Relaxed surfaces of YGe3 (Cmcm)

Miller indices refer to the conventional cell with roughly a = 4.0 Å, b = 21.1 Å, c = 3.9 Å. A slab's termination, or an adsorbate's site, needn't be the most stable one. Unless it was free, the lattice is the bulk crystal's, which may come from another functional.

A (131) slab (18 Ge and 6 Y atoms), relaxed in RPBE:
24
Lattice="5.6952 0 0 1.2829 11.4431 0 0 0 21.5414" pbc="T T F"
Ge 3.73 9.769 7.682
Ge 1.067 1.829 7.803
Ge 3.672 1.828 7.788
Y 6.525 10.669 8.127
Y 5.105 7.002 8.247
Ge 2.248 7.877 8.321
Ge 3.823 4.199 8.611
Ge 0.869 4.204 8.665
Ge 3.825 0.815 10.341
Ge 0.972 0.801 10.352
Ge 6.579 8.749 10.414
Y 2.378 5.872 10.679
Y 3.693 9.582 10.862
Ge 5.187 6.705 11.127
Ge 0.963 3.196 11.201
Ge 3.816 3.209 11.189
Ge 5.202 11.25 12.877
Ge 2.248 11.255 12.931
Ge 3.823 7.577 13.22
Y 0.966 8.452 13.295
Y 5.241 4.785 13.414
Ge 3.721 2.182 13.739
Ge 1.116 2.182 13.753
Ge 2.341 5.684 13.86

A (131) slab with H added as an adsorbate (18 Ge, 1 H and 6 Y atoms), relaxed in RPBE with the first 13 atoms held:
25
Lattice="5.6952 0 0 1.2829 11.4431 0 0 0 21.5414" pbc="T T F"
Ge 3.73 9.769 6.432
Ge 3.672 1.828 6.538
Ge 1.067 1.829 6.553
Y 6.525 10.669 6.877
Y 5.105 7.002 6.997
Ge 2.248 7.877 7.071
Ge 0.869 4.204 7.415
Ge 3.823 4.199 7.361
Ge 0.972 0.801 9.102
Ge 3.825 0.815 9.091
Ge 6.579 8.749 9.164
Y 2.378 5.872 9.429
Y 3.693 9.582 9.612
Ge 0.925 3.213 9.93
Ge 3.791 3.229 9.93
Ge 5.204 6.708 9.868
Ge 5.208 11.24 11.632
Ge 2.246 11.327 11.66
Ge 3.852 7.641 11.954
Y 0.97 8.537 12.046
Y 5.161 4.792 12.139
Ge 3.744 2.149 12.454
Ge 1.132 2.273 12.484
Ge 2.234 5.828 12.629
H 3.288 4.982 13.552

A (131) slab with H added as an adsorbate (18 Ge, 1 H and 6 Y atoms), relaxed in RPBE with the first 13 atoms held:
25
Lattice="5.6952 0 0 1.2829 11.4431 0 0 0 21.5414" pbc="T T F"
Ge 3.73 9.769 6.432
Ge 3.672 1.828 6.538
Ge 1.067 1.829 6.553
Y 6.525 10.669 6.877
Y 5.105 7.002 6.997
Ge 2.248 7.877 7.071
Ge 0.869 4.204 7.415
Ge 3.823 4.199 7.361
Ge 0.972 0.801 9.102
Ge 3.825 0.815 9.091
Ge 6.579 8.749 9.164
Y 2.378 5.872 9.429
Y 3.693 9.582 9.612
Ge 0.946 3.199 9.931
Ge 3.846 3.241 9.945
Ge 5.187 6.697 9.887
Ge 5.251 11.236 11.618
Ge 2.287 11.265 11.661
Ge 3.879 7.581 11.973
Y 1.022 8.455 12.032
Y 5.367 4.791 12.18
Ge 1.212 2.197 12.481
Ge 3.814 2.162 12.478
Ge 2.472 5.496 12.52
H 1.177 6.454 13.239

A (131) slab with H added as an adsorbate (18 Ge, 1 H and 6 Y atoms), relaxed in RPBE with the first 13 atoms held:
25
Lattice="5.6952 0 0 1.2829 11.4431 0 0 0 21.5414" pbc="T T F"
Ge 3.73 9.769 6.432
Ge 3.672 1.828 6.538
Ge 1.067 1.829 6.553
Y 6.525 10.669 6.877
Y 5.105 7.002 6.997
Ge 2.248 7.877 7.071
Ge 0.869 4.204 7.415
Ge 3.823 4.199 7.361
Ge 0.972 0.801 9.102
Ge 3.825 0.815 9.091
Ge 6.579 8.749 9.164
Y 2.378 5.872 9.429
Y 3.693 9.582 9.612
Ge 3.958 3.235 9.813
Ge 5.207 6.679 9.847
Ge 0.88 3.18 9.959
Ge 5.329 11.158 11.549
Ge 2.228 11.283 11.634
Ge 3.919 7.6 11.94
Y 1.027 8.48 12.026
Ge 2.679 3.464 12.18
Y 5.313 4.874 12.152
H 3.666 0.802 12.624
Ge 0.552 2.09 12.637
Ge 2.339 5.879 12.867

A (021) slab with H added as an adsorbate (24 Ge, 1 H and 8 Y atoms), relaxed in RPBE with the first 16 atoms held:
33
Lattice="8.186 0 0 2.0465 11.3315 0 0 0 21.7315" pbc="T T F"
Ge 4.093 9.237 6.542
Ge 8.186 9.237 6.542
Ge 4.093 2.808 6.575
Ge 8.186 2.808 6.575
Y 2.046 11.244 7.378
Y 6.139 11.244 7.378
Ge 4.093 5.106 7.45
Ge 8.186 5.106 7.45
Y 2.046 7.378 7.975
Y 6.139 7.378 7.975
Ge 2.046 2.015 8.188
Ge 6.139 2.015 8.188
Ge 2.046 4.396 9.033
Ge 6.139 4.396 9.033
Ge 4.093 9.698 9.032
Ge 8.186 9.698 9.032
Ge 4.108 1.399 10.199
Ge 8.175 1.395 10.192
Ge 4.097 7.41 10.184
Ge 8.184 7.435 10.209
Ge 4.086 3.762 11.082
Ge 8.192 3.766 11.058
Y 2.106 9.753 11.25
Y 6.079 9.759 11.249
Ge 2.045 0.74 11.798
Ge 6.144 0.677 11.792
Y 2.036 5.902 11.8
Y 6.15 5.893 11.797
Ge 2.04 3.03 12.708
Ge 6.146 2.985 12.668
Ge 4.095 7.879 12.681
Ge 8.181 8.151 12.729
H 8.183 6.484 13.064

A (021) slab with H added as an adsorbate (24 Ge, 1 H and 8 Y atoms), relaxed in RPBE with the first 16 atoms held:
33
Lattice="8.186 0 0 2.0465 11.3315 0 0 0 21.7315" pbc="T T F"
Ge 4.093 9.237 6.542
Ge 8.186 9.237 6.542
Ge 4.093 2.808 6.575
Ge 8.186 2.808 6.575
Y 2.046 11.244 7.378
Y 6.139 11.244 7.378
Ge 4.093 5.106 7.45
Ge 8.186 5.106 7.45
Y 2.046 7.378 7.975
Y 6.139 7.378 7.975
Ge 2.046 2.015 8.188
Ge 6.139 2.015 8.188
Ge 2.046 4.396 9.033
Ge 6.139 4.396 9.033
Ge 4.093 9.698 9.032
Ge 8.186 9.698 9.032
Ge 4.067 1.366 10.158
Ge 8.225 1.394 10.184
Ge 4.091 7.432 10.178
Ge 8.189 7.417 10.208
Ge 4.104 3.717 11.072
Ge 8.176 3.776 11.059
Y 2.047 9.756 11.259
Y 6.135 9.759 11.259
Ge 2.051 0.704 11.813
Ge 6.141 0.799 11.755
Y 2.09 5.882 11.792
Y 6.095 5.896 11.789
Ge 2.047 3.011 12.688
Ge 6.147 3.056 12.74
Ge 4.085 7.904 12.678
H 8.193 9.447 12.674
Ge 8.188 7.778 12.768

A (021) slab with H added as an adsorbate (24 Ge, 1 H and 8 Y atoms), relaxed in RPBE with the first 16 atoms held:
33
Lattice="8.186 0 0 2.0465 11.3315 0 0 0 21.7315" pbc="T T F"
Ge 4.093 9.237 6.542
Ge 8.186 9.237 6.542
Ge 4.093 2.808 6.575
Ge 8.186 2.808 6.575
Y 2.046 11.244 7.378
Y 6.139 11.244 7.378
Ge 4.093 5.106 7.45
Ge 8.186 5.106 7.45
Y 2.046 7.378 7.975
Y 6.139 7.378 7.975
Ge 2.046 2.015 8.188
Ge 6.139 2.015 8.188
Ge 2.046 4.396 9.033
Ge 6.139 4.396 9.033
Ge 4.093 9.698 9.032
Ge 8.186 9.698 9.032
Ge 3.986 1.32 10.219
Ge 8.3 1.318 10.214
Ge 4.103 7.425 10.192
Ge 8.182 7.413 10.184
Ge 4.103 3.677 11.194
Ge 8.199 3.671 11.197
Y 2.034 9.706 11.256
Y 6.158 9.702 11.258
Ge 6.143 0.689 11.699
Y 6.152 5.836 11.843
Y 2.05 5.853 11.771
Ge 2.048 0.561 11.884
Ge 2.059 2.895 12.708
Ge 4.094 7.83 12.681
Ge 8.198 7.838 12.683
Ge 6.149 2.927 12.767
H 2.046 3.224 14.257

A (041) slab with H added as an adsorbate (36 Ge, 1 H and 12 Y atoms), relaxed in RPBE with the first 30 atoms held:
49
Lattice="8.186 0 0 2.0465 13.2458 0 0 0 24.8707" pbc="T T F"
Ge 4.093 7.609 6.829
Ge 8.186 7.609 6.829
Ge 2.048 1.626 7.507
Ge 6.141 1.626 7.507
Ge 4.094 3.246 7.713
Ge 8.187 3.246 7.713
Y 2.049 5.585 7.789
Y 6.142 5.585 7.789
Ge 2.046 12.299 8.047
Ge 6.139 12.299 8.047
Y 2.047 9.323 8.19
Y 6.14 9.323 8.19
Ge 4.094 7.412 9.373
Ge 8.187 7.412 9.373
Ge 4.093 1.043 9.576
Ge 8.186 1.043 9.576
Ge 4.092 11.171 9.567
Ge 8.185 11.171 9.567
Ge 4.095 4.911 9.886
Ge 8.188 4.911 9.886
Y 2.048 2.916 10.807
Y 6.141 2.916 10.807
Ge 2.046 10.04 11.175
Ge 6.139 10.04 11.175
Ge 4.094 13.122 11.196
Ge 8.187 13.122 11.196
Y 2.045 7 11.564
Y 6.138 7 11.564
Ge 4.091 5.005 12.484
Ge 8.184 5.005 12.484
Ge 4.091 8.849 12.816
Ge 8.186 8.895 12.78
Ge 2.046 11.981 12.814
Ge 6.141 11.989 12.807
Ge 4.092 2.524 13.012
Ge 8.185 2.5 12.998
Y 2.05 0.604 14.125
Y 6.138 0.604 14.125
Ge 4.092 10.867 14.313
Ge 8.189 10.87 14.332
Y 1.99 4.343 14.569
Y 6.192 4.343 14.569
Ge 8.183 6.706 14.624
Ge 4.091 6.599 14.744
Ge 2.085 8.257 14.867
Ge 6.092 8.259 14.865
H 4.09 0.849 15.493
Ge 8.187 2.297 15.548
Ge 4.092 2.535 15.628

A (041) slab with H added as an adsorbate (36 Ge, 1 H and 12 Y atoms), relaxed in RPBE with the first 30 atoms held:
49
Lattice="8.186 0 0 2.0465 13.2458 0 0 0 24.8707" pbc="T T F"
Ge 4.093 7.609 6.829
Ge 8.186 7.609 6.829
Ge 2.048 1.626 7.507
Ge 6.141 1.626 7.507
Ge 4.094 3.246 7.713
Ge 8.187 3.246 7.713
Y 2.049 5.585 7.789
Y 6.142 5.585 7.789
Ge 2.046 12.299 8.047
Ge 6.139 12.299 8.047
Y 2.047 9.323 8.19
Y 6.14 9.323 8.19
Ge 4.094 7.412 9.373
Ge 8.187 7.412 9.373
Ge 4.093 1.043 9.576
Ge 8.186 1.043 9.576
Ge 4.092 11.171 9.567
Ge 8.185 11.171 9.567
Ge 4.095 4.911 9.886
Ge 8.188 4.911 9.886
Y 2.048 2.916 10.807
Y 6.141 2.916 10.807
Ge 2.046 10.04 11.175
Ge 6.139 10.04 11.175
Ge 4.094 13.122 11.196
Ge 8.187 13.122 11.196
Y 2.045 7 11.564
Y 6.138 7 11.564
Ge 4.091 5.005 12.484
Ge 8.184 5.005 12.484
Ge 8.185 8.849 12.807
Ge 2.022 11.971 12.848
Ge 6.154 11.979 12.844
Ge 4.096 8.794 12.854
Ge 4.101 2.507 12.996
Ge 8.175 2.509 12.995
Y 2.046 0.624 14.111
Y 6.138 0.585 14.175
Ge 4.084 10.87 14.206
Ge 8.171 10.827 14.356
Y 2.046 4.312 14.577
Y 6.136 4.313 14.586
Ge 4.091 6.633 14.687
Ge 8.184 6.566 14.695
Ge 1.987 8.209 14.867
Ge 6.194 8.204 14.88
Ge 4.09 2.291 15.54
Ge 8.187 2.288 15.539
H 4.08 10.607 15.771
